Relaxed structures: Immm Li2PdO2(011) on P42/mnm SnO2(101)

4 cells of Li2PdO2(011) on 2 of SnO2(101), with [100] along [10-1]; the film is strained by −3.9% and −4.1% in the plane and +4.0% along its normal. The learned potential PET-MAD placed the film on the substrate, for up to three pairs of terminations. DFT then relaxed up to 6 Å on each side of the interface, with the rest of the substrate held and the rest of the film rigid, and the same atoms of each slab alone.

The interface (56 Li, 112 O, 28 Pd and 28 Sn atoms), relaxed in r2SCAN+rVV10:
224
Lattice="0 5.7317 0 -9.5039 0 0 0 0 56" pbc="T T F"
O -8.627 0.989 6.665
O -3.876 0.989 6.665
O -8.009 3.851 6.663
O -3.257 3.851 6.663
Sn -7.309 2.227 7.537
Sn -2.557 2.227 7.537
Sn -9.322 5.092 7.537
Sn -4.57 5.092 7.537
O -6.218 0.513 8.235
O -1.466 0.513 8.235
O -5.663 3.379 8.238
O -0.911 3.379 8.238
O -8.049 2.027 9.418
O -3.297 2.027 9.418
O -8.584 4.892 9.419
O -3.832 4.892 9.419
Sn -7.097 0.357 10.144
Sn -2.345 0.357 10.144
Sn -4.784 3.222 10.145
Sn -0.032 3.222 10.145
O -5.679 1.568 10.965
O -0.927 1.568 10.965
O -6.204 4.433 10.963
O -1.452 4.433 10.963
O -8.052 0.232 11.992
O -3.3 0.232 11.992
O -8.58 3.098 11.992
O -3.828 3.098 11.992
Sn -4.752 1.436 12.804
Sn 0 1.436 12.804
Sn -7.128 4.302 12.804
Sn -2.376 4.302 12.804
O -6.204 2.64 13.616
O -1.452 2.64 13.616
O -5.676 5.506 13.616
O -0.923 5.506 13.616
O -8.58 1.306 14.649
O -3.828 1.306 14.649
O -8.052 4.172 14.649
O -3.3 4.172 14.649
Sn -7.128 2.51 15.461
Sn -2.376 2.51 15.461
Sn -4.752 5.376 15.461
Sn 0 5.376 15.461
O -6.204 0.848 16.274
O -1.452 0.848 16.274
O -5.676 3.714 16.274
O -0.923 3.714 16.274
O -8.052 2.38 17.306
O -3.3 2.38 17.306
O -8.58 5.246 17.306
O -3.828 5.246 17.306
Sn -7.128 0.718 18.119
Sn -2.376 0.718 18.119
Sn -4.752 3.584 18.119
Sn 0 3.584 18.119
O -5.676 1.922 18.931
O -0.923 1.922 18.931
O -6.204 4.788 18.931
O -1.452 4.788 18.931
O -3.311 0.553 19.948
O -8.057 0.605 19.959
O -3.812 3.421 19.953
O -8.576 3.477 19.955
Sn -9.495 1.836 20.768
Sn -4.719 1.762 20.773
Sn -2.406 4.628 20.78
Sn -7.126 4.691 20.769
O -0.964 0.164 21.497
O -6.179 3.005 21.485
O -5.67 0.137 21.587
O -1.431 3.018 21.624
O -8.531 1.607 22.604
O -3.779 1.622 22.641
O -8.106 4.458 22.601
O -3.291 4.513 22.666
Sn -6.996 2.787 23.306
Sn -0.115 5.656 23.283
Sn -2.344 2.826 23.517
Sn -4.777 5.697 23.479
O -6.191 1.252 24.231
O -5.846 4.138 24.175
O -1.183 1.299 24.33
O -0.931 4.147 24.305
O -3.542 2.883 25.283
O -3.985 0.035 25.515
Li -0.253 2.875 25.617
Li -5.234 1.596 25.747
Li -5.238 4.297 25.843
Li -0.531 0.054 25.98
O -8.749 1.469 26.506
Pd -2.779 1.458 26.505
Pd -2.769 4.334 26.482
O -8.751 4.373 26.54
Pd -7.425 0.056 26.998
Pd -7.447 2.92 26.993
O -1.708 2.901 27.423
O -6.039 1.515 27.463
O -6.057 4.33 27.507
O -1.844 0.026 27.56
Li -4.91 0.063 28.006
Li -0.406 1.511 27.967
Li -0.424 4.307 27.971
Li -4.919 2.913 28.115
Li -6.557 1.472 29.377
Li -1.863 2.908 29.408
Li -6.556 4.358 29.391
Li -1.845 0.043 29.453
O -5.313 0.049 29.895
O -0.59 1.482 29.853
O -5.328 2.912 29.935
O -0.591 4.339 29.858
Pd -8.809 0.046 30.474
Pd -4.061 1.479 30.522
Pd -8.808 2.911 30.475
Pd -4.06 4.346 30.52
O -2.782 0.046 31.101
O -7.534 1.479 31.101
O -2.782 2.912 31.101
O -7.534 4.345 31.101
Li -6.318 0.045 31.564
Li -1.566 1.478 31.564
Li -6.318 2.91 31.564
Li -1.566 4.343 31.564
Li -3.128 0.051 33.012
Li -7.88 1.484 33.012
Li -3.128 2.917 33.012
Li -7.88 4.35 33.012
O -6.661 0.048 33.477
O -1.909 1.481 33.477
O -6.661 2.914 33.477
O -1.909 4.347 33.477
Pd -0.645 0.047 34.084
Pd -5.397 1.48 34.084
Pd -0.645 2.913 34.084
Pd -5.397 4.346 34.084
O -4.135 0.046 34.694
O -8.887 1.479 34.694
O -4.135 2.912 34.694
O -8.887 4.345 34.694
Li -7.671 0.045 35.158
Li -2.92 1.478 35.158
Li -7.671 2.91 35.158
Li -2.92 4.343 35.158
Li -4.481 0.051 36.606
Li -9.233 1.484 36.606
Li -4.481 2.917 36.606
Li -9.233 4.35 36.606
O -8.014 0.048 37.07
O -3.262 1.481 37.07
O -8.014 2.914 37.07
O -3.262 4.347 37.07
Pd -1.998 0.047 37.678
Pd -6.75 1.48 37.678
Pd -1.998 2.913 37.678
Pd -6.75 4.346 37.678
O -5.489 0.046 38.288
O -0.737 1.479 38.288
O -5.489 2.912 38.288
O -0.737 4.345 38.288
Li -9.025 0.045 38.752
Li -4.273 1.478 38.752
Li -9.025 2.91 38.752
Li -4.273 4.343 38.752
Li -5.834 0.051 40.199
Li -1.083 1.484 40.199
Li -5.834 2.917 40.199
Li -1.083 4.35 40.199
O -9.368 0.048 40.664
O -4.616 1.481 40.664
O -9.368 2.914 40.664
O -4.616 4.347 40.664
Pd -3.352 0.047 41.271
Pd -8.104 1.48 41.271
Pd -3.352 2.913 41.271
Pd -8.104 4.346 41.271
O -6.842 0.046 41.881
O -2.09 1.479 41.881
O -6.842 2.912 41.881
O -2.09 4.345 41.881
Li -0.874 0.045 42.345
Li -5.626 1.478 42.345
Li -0.874 2.91 42.345
Li -5.626 4.343 42.345
Li -7.188 0.051 43.793
Li -2.436 1.484 43.793
Li -7.188 2.917 43.793
Li -2.436 4.35 43.793
O -1.217 0.048 44.258
O -5.969 1.481 44.258
O -1.217 2.914 44.258
O -5.969 4.347 44.258
Pd -4.696 0.048 44.867
Pd -9.448 1.481 44.867
Pd -4.696 2.914 44.867
Pd -9.448 4.347 44.867
O -8.18 0.048 45.479
O -3.428 1.481 45.479
O -8.18 2.914 45.479
O -3.428 4.347 45.479
Li -2.17 0.046 45.907
Li -6.921 1.479 45.907
Li -2.17 2.912 45.907
Li -6.921 4.345 45.907
Li -8.374 0.043 47.369
Li -3.623 1.476 47.369
Li -8.374 2.909 47.369
Li -3.623 4.341 47.369
O -2.354 0.045 47.812
O -7.106 1.478 47.812
O -2.354 2.911 47.812
O -7.106 4.343 47.812
Pd -5.839 0.045 48.455
Pd -1.087 1.478 48.455
Pd -5.839 2.911 48.455
Pd -1.087 4.343 48.455
O -9.317 0.045 49.073
O -4.565 1.477 49.073
O -9.317 2.91 49.073
O -4.565 4.343 49.073
Li -3.422 0.044 49.391
Li -8.174 1.477 49.391
Li -3.422 2.91 49.391
Li -8.174 4.343 49.391

The strained slab of Immm Li2PdO2(011) alone (56 Li, 56 O and 28 Pd atoms), relaxed in r2SCAN+rVV10:
140
Lattice="0 5.7317 0 -9.5039 0 0 0 0 38.4" pbc="T T F"
Li -0.553 0.04 7.485
Li -5.306 1.473 7.485
Li -0.555 2.905 7.487
Li -5.307 4.338 7.486
O -4.163 0.04 7.808
O -8.916 1.473 7.808
O -4.163 2.905 7.809
O -8.916 4.339 7.809
Pd -7.64 0.04 8.424
Pd -2.888 1.472 8.424
Pd -7.64 2.907 8.424
Pd -2.888 4.339 8.424
O -1.622 0.04 9.068
O -6.374 1.473 9.068
O -1.624 2.905 9.069
O -6.375 4.339 9.068
Li -5.106 0.04 9.51
Li -0.354 1.476 9.51
Li -5.107 2.906 9.51
Li -0.358 4.344 9.508
Li -1.804 0.041 10.974
Li -6.555 1.473 10.975
Li -1.804 2.906 10.974
Li -6.556 4.339 10.975
O -5.3 0.042 11.402
O -0.548 1.475 11.402
O -5.3 2.908 11.402
O -0.548 4.341 11.401
Pd -8.783 0.042 12.015
Pd -4.031 1.475 12.015
Pd -8.783 2.909 12.014
Pd -4.031 4.341 12.015
O -2.758 0.042 12.625
O -7.51 1.475 12.625
O -2.758 2.908 12.625
O -7.51 4.341 12.625
Li -6.295 0.041 13.089
Li -1.542 1.474 13.089
Li -6.295 2.906 13.089
Li -1.542 4.339 13.089
Li -3.104 0.048 14.536
Li -7.856 1.48 14.536
Li -3.104 2.913 14.536
Li -7.856 4.346 14.536
O -6.637 0.044 15.001
O -1.885 1.477 15.001
O -6.637 2.91 15.001
O -1.885 4.343 15.001
Pd -0.621 0.043 15.608
Pd -5.373 1.476 15.608
Pd -0.621 2.909 15.608
Pd -5.373 4.342 15.608
O -4.112 0.042 16.218
O -8.864 1.475 16.218
O -4.112 2.908 16.218
O -8.864 4.341 16.218
Li -7.648 0.041 16.682
Li -2.896 1.474 16.682
Li -7.648 2.906 16.682
Li -2.896 4.339 16.682
Li -4.457 0.048 18.13
Li -9.209 1.48 18.13
Li -4.457 2.913 18.13
Li -9.209 4.346 18.13
O -7.991 0.044 18.595
O -3.239 1.477 18.595
O -7.991 2.91 18.595
O -3.239 4.343 18.595
Pd -1.975 0.043 19.202
Pd -6.727 1.476 19.202
Pd -1.975 2.909 19.202
Pd -6.727 4.342 19.202
O -5.465 0.042 19.812
O -0.713 1.475 19.812
O -5.465 2.908 19.812
O -0.713 4.341 19.812
Li -9.001 0.041 20.276
Li -4.249 1.474 20.276
Li -9.001 2.906 20.276
Li -4.249 4.339 20.276
Li -5.811 0.048 21.724
Li -1.059 1.48 21.724
Li -5.811 2.913 21.724
Li -1.059 4.346 21.724
O -9.344 0.044 22.188
O -4.592 1.477 22.188
O -9.344 2.91 22.188
O -4.592 4.343 22.188
Pd -3.328 0.043 22.796
Pd -8.08 1.476 22.796
Pd -3.328 2.909 22.796
Pd -8.08 4.342 22.796
O -6.818 0.042 23.405
O -2.066 1.475 23.405
O -6.818 2.908 23.405
O -2.066 4.341 23.405
Li -0.85 0.041 23.869
Li -5.602 1.474 23.869
Li -0.85 2.906 23.869
Li -5.602 4.339 23.869
Li -7.164 0.048 25.317
Li -2.412 1.48 25.317
Li -7.164 2.913 25.317
Li -2.412 4.346 25.317
O -1.193 0.044 25.782
O -5.945 1.477 25.782
O -1.193 2.91 25.782
O -5.945 4.343 25.782
Pd -4.672 0.044 26.391
Pd -9.424 1.477 26.391
Pd -4.672 2.91 26.391
Pd -9.424 4.343 26.391
O -8.156 0.044 27.003
O -3.404 1.477 27.003
O -8.156 2.91 27.003
O -3.404 4.343 27.003
Li -2.146 0.042 27.431
Li -6.898 1.475 27.431
Li -2.146 2.908 27.431
Li -6.898 4.341 27.431
Li -8.351 0.039 28.893
Li -3.599 1.472 28.893
Li -8.351 2.905 28.893
Li -3.599 4.338 28.893
O -2.33 0.041 29.336
O -7.082 1.474 29.336
O -2.33 2.907 29.336
O -7.082 4.34 29.336
Pd -5.815 0.041 29.979
Pd -1.063 1.474 29.979
Pd -5.815 2.907 29.979
Pd -1.063 4.34 29.979
O -9.293 0.041 30.597
O -4.541 1.474 30.597
O -9.293 2.906 30.597
O -4.541 4.339 30.597
Li -3.399 0.04 30.915
Li -8.151 1.473 30.915
Li -3.399 2.906 30.915
Li -8.151 4.339 30.915
